Relaxed structures from a DFT study of an interstitial N2 molecule in amorphous Ga-Zn oxide (Ga:Zn = 1:5)

They can include metastable forms and reference structures, such as a clean host or a free molecule. Learned potentials proposed many of the starting structures, and made any amorphous part.

A periodic cell (Ga12N2O78Zn60), relaxed in r2SCAN:
152
Lattice="12.244 0 0 0 12.244 0 0 0 12.244" pbc="T T T"
O 2.668 9.755 0.023
O 7.557 10.205 0.107
Zn 8.823 11.653 0.094
Ga 0.917 3.534 0.223
O 4.925 12.062 0.23
Ga 3.767 8.286 0.336
Zn 7.638 2.375 0.417
O 10.247 9.846 0.369
Zn 5.682 10.27 0.399
O 0.855 5.317 0.627
O 0.083 0.296 0.722
Ga 8.726 8.936 0.77
O 9.494 2.316 0.976
Zn 5.801 4.374 1.141
Zn 2.714 5.767 1.121
Zn 11.444 6.232 1.275
O 9.654 5.544 1.453
Zn 11.194 11.192 1.536
O 5.135 8.831 1.641
O 3.112 1.372 1.783
O 0.507 2.773 1.818
O 4.04 4.639 1.813
O 0.299 9.797 1.771
Ga 1.221 1.065 1.933
O 2.653 7.631 1.862
Zn 2.201 9.873 1.898
Zn 5.165 0.747 1.962
O 6.267 2.463 1.956
O 9.432 11.901 2.104
O 6.459 5.953 2.462
Ga 9.48 1.474 2.572
O 8.222 8.989 2.602
Zn 6.544 7.872 2.692
Zn 3.455 3.014 2.84
Zn 8.389 5.581 2.852
O 5.992 11.497 2.917
O 12.101 6.834 3.019
Zn 7.911 11.008 3.001
Zn 11.961 8.821 3.249
Zn 4.904 9.89 3.303
Zn 4.889 5.385 3.489
Zn 1.85 7.083 3.514
O 3.1 10.484 3.477
O 0.992 0.298 3.563
Zn 0.064 3.498 3.576
O 10.771 2.091 3.72
O 8.095 1.539 3.802
Ga 6.711 2.821 3.891
O 1.975 3.689 3.962
O 4.976 3.517 4.152
O 7.902 4.237 4.31
Zn 2.663 0.043 4.411
Zn 10.772 6.398 4.372
O 8.825 6.74 4.423
O 5.938 8.622 4.486
Zn 9.022 8.675 4.461
O 4.319 0.932 4.622
O 3.426 6.219 4.561
O 10.838 9.183 4.717
Zn 11.856 0.833 4.753
Zn 9.608 3.351 4.82
O 11.153 4.527 4.767
O 1.177 8.443 4.761
Zn 5.949 12.066 4.857
O 7.821 11.264 4.969
Zn 2.472 9.754 5.177
Ga 2.624 4.707 5.296
Zn 8.846 0.619 5.45
Zn 7.599 5.705 5.642
Zn 4.746 7.486 5.587
O 6.465 2.187 5.892
Zn 6.897 9.709 5.927
Ga 4.606 2.178 5.96
O 10.615 12.241 5.983
Ga 12.134 8.551 6.084
O 2.102 11.429 6.192
O 0.372 1.834 6.283
O 11.255 6.913 6.314
O 3.675 8.854 6.368
O 9.253 2.381 6.472
O 3.605 3.643 6.523
O 5.813 6.134 6.531
O 8.66 9.094 6.538
O 5.549 10.981 6.515
O 1.353 4.943 6.646
Zn 11.623 4.949 6.619
Zn 9.975 10.611 6.764
Zn 1.647 2.921 7.109
Zn 0.414 11.929 7.064
Zn 9.665 7.503 7.242
O 11.841 10.019 7.194
Ga 7.612 2.482 7.35
Zn 3.715 11.264 7.251
Zn 10.984 1.961 7.434
O 8.415 6.089 7.393
O 4.35 1.004 7.514
Zn 4.588 5.057 7.612
O 1.112 8.005 7.863
Zn 6.084 12.226 7.895
Ga 2.91 8.502 7.975
O 10.896 3.979 8.108
O 7.707 0.863 8.165
Zn 1.595 6.123 8.159
Zn 6.762 6.764 8.238
O 3.511 6.798 8.403
O 7.319 3.804 8.55
O 11.938 0.578 8.664
Zn 9.055 4.783 8.662
Zn 8.528 9.381 8.849
O 9.516 10.956 8.768
O 2.032 2.604 8.907
Zn 11.985 8.993 8.905
O 3.368 10.036 8.928
O 10.187 8.177 9.044
O 6.83 8.618 8.983
Zn 3.67 1.569 9.22
O 4.346 4.424 9.396
Zn 5.239 9.702 9.597
Zn 8.545 0.131 9.725
N 9.621 2.245 9.7
O 5.972 11.458 9.678
O 1.053 5.326 9.823
Zn 11.182 11.417 9.829
Zn 11.577 4.36 9.918
Zn 0.865 1.434 9.961
O 6.275 6.13 10.024
Zn 2.597 4.039 10.085
Zn 6.125 3.954 10.154
Zn 4.349 6.329 10.159
N 9.072 2.838 10.443
O 9.852 5.295 10.417
O 0.331 10.115 10.379
O 2.473 0.421 10.545
O 4.98 2.015 10.628
Zn 2.269 10.744 10.64
Zn 10.154 7.22 10.705
Zn 6.832 7.766 10.921
Ga 5.857 0.451 11.01
O 10.108 0.135 11.088
O 12.061 2.817 11.115
Zn 1.159 6.584 11.295
O 5.152 8.711 11.283
O 7.577 0.815 11.485
O 3.13 6.755 11.596
O 2.595 3.26 11.839
O 11.751 7.404 11.826
O 8.477 7.469 11.882
Zn 3.393 1.462 11.992
O 7.054 4.152 11.968
Zn 8.681 5.288 12.054
Zn 12.088 9.299 12.109
Zn 10.965 1.519 12.181

A periodic cell (Ga12N2O78Zn60), relaxed in HSE06:
152
Lattice="12.244 0 0 0 12.244 0 0 0 12.244" pbc="T T T"
O 2.68 9.756 0.023
O 7.559 10.214 0.112
Zn 8.816 11.67 0.107
Ga 0.909 3.534 0.218
O 4.935 12.055 0.242
Ga 3.765 8.285 0.334
Zn 7.631 2.378 0.419
O 10.244 9.849 0.386
Zn 5.684 10.26 0.397
O 0.856 5.314 0.619
O 0.071 0.315 0.74
Ga 8.722 8.947 0.768
O 9.482 2.309 0.987
Zn 2.723 5.763 1.098
Zn 5.813 4.367 1.157
Zn 11.445 6.228 1.269
O 9.653 5.543 1.455
Zn 11.194 11.199 1.538
O 5.128 8.831 1.642
O 3.105 1.375 1.78
O 0.509 2.785 1.817
O 4.041 4.636 1.805
O 0.298 9.803 1.767
Ga 1.216 1.08 1.939
O 2.662 7.619 1.858
Zn 2.199 9.872 1.891
Zn 5.164 0.742 1.965
O 6.271 2.462 1.966
O 9.424 11.907 2.111
O 6.457 5.955 2.467
Ga 9.472 1.473 2.579
O 8.216 8.986 2.596
Zn 6.533 7.876 2.695
Zn 3.451 3.02 2.838
Zn 8.385 5.584 2.855
O 5.988 11.5 2.935
O 12.105 6.823 3.015
Zn 7.905 11.005 3.004
Zn 11.972 8.8 3.229
Zn 4.901 9.893 3.299
Zn 4.88 5.376 3.48
Zn 1.859 7.084 3.513
O 3.095 10.475 3.479
O 0.996 0.317 3.565
Zn 0.062 3.509 3.572
O 10.764 2.093 3.717
O 8.093 1.548 3.811
Ga 6.71 2.827 3.899
O 1.974 3.696 3.966
O 4.98 3.516 4.148
O 7.901 4.237 4.316
Zn 2.662 0.031 4.413
Zn 10.779 6.397 4.374
O 8.832 6.738 4.421
O 5.934 8.623 4.489
Zn 9.02 8.67 4.456
O 4.314 0.935 4.632
O 3.428 6.212 4.567
O 10.839 9.161 4.689
Zn 11.858 0.852 4.753
Zn 9.604 3.347 4.821
O 11.147 4.525 4.766
O 1.175 8.439 4.757
Zn 5.957 12.078 4.865
O 7.832 11.264 4.969
Zn 2.464 9.749 5.178
Ga 2.634 4.7 5.296
Zn 8.859 0.618 5.447
Zn 7.603 5.712 5.644
Zn 4.741 7.49 5.594
O 6.46 2.189 5.902
Zn 6.898 9.72 5.922
Ga 4.606 2.166 5.972
O 10.626 12.23 5.977
Ga 12.115 8.557 6.055
O 2.099 11.421 6.193
O 0.378 1.831 6.29
O 11.264 6.917 6.314
O 3.672 8.861 6.371
O 9.254 2.375 6.473
O 3.614 3.638 6.517
O 5.814 6.14 6.536
O 8.662 9.092 6.532
O 5.558 10.991 6.517
O 1.369 4.939 6.647
Zn 11.64 4.95 6.607
Zn 9.972 10.615 6.78
Zn 1.651 2.924 7.114
Zn 0.402 11.924 7.06
Zn 9.671 7.502 7.235
O 11.835 10.003 7.181
Zn 3.718 11.251 7.24
Zn 10.991 1.96 7.432
Ga 7.617 2.473 7.35
O 8.42 6.093 7.394
O 4.344 0.996 7.519
Zn 4.586 5.054 7.612
O 1.123 8.006 7.88
Zn 6.075 12.232 7.91
Ga 2.91 8.504 7.974
O 10.908 3.985 8.098
O 7.705 0.861 8.164
Zn 1.603 6.129 8.157
Zn 6.769 6.776 8.232
O 3.518 6.802 8.392
O 7.339 3.795 8.547
Zn 9.07 4.78 8.648
O 11.939 0.575 8.667
Zn 8.545 9.365 8.85
O 9.507 10.956 8.772
O 2.038 2.599 8.908
Zn 11.987 8.988 8.894
O 3.376 10.027 8.927
O 10.189 8.169 9.042
O 6.836 8.623 8.985
Zn 3.659 1.545 9.227
O 4.352 4.434 9.402
Zn 5.245 9.705 9.604
Zn 8.524 0.123 9.731
N 9.626 2.273 9.686
O 5.972 11.463 9.689
O 1.059 5.324 9.816
Zn 11.167 11.426 9.832
Zn 11.582 4.361 9.911
Zn 0.866 1.438 9.958
O 6.275 6.139 10.014
Zn 2.604 4.03 10.085
Zn 6.143 3.992 10.143
Zn 4.348 6.341 10.146
O 9.853 5.292 10.413
O 0.314 10.114 10.374
N 9.089 2.82 10.46
O 2.458 0.412 10.551
O 4.955 1.996 10.638
Zn 2.254 10.736 10.639
Zn 10.152 7.214 10.706
Zn 6.834 7.766 10.915
Ga 5.848 0.45 11.021
O 10.093 0.14 11.09
O 12.057 2.818 11.117
Zn 1.158 6.572 11.291
O 5.155 8.706 11.287
O 7.565 0.82 11.485
O 3.134 6.761 11.591
O 2.581 3.259 11.838
O 11.754 7.403 11.82
O 8.48 7.483 11.882
Zn 3.384 1.464 11.989
O 7.055 4.157 11.966
Zn 8.691 5.285 12.054
Zn 12.07 9.296 12.107
Zn 10.954 1.523 12.183
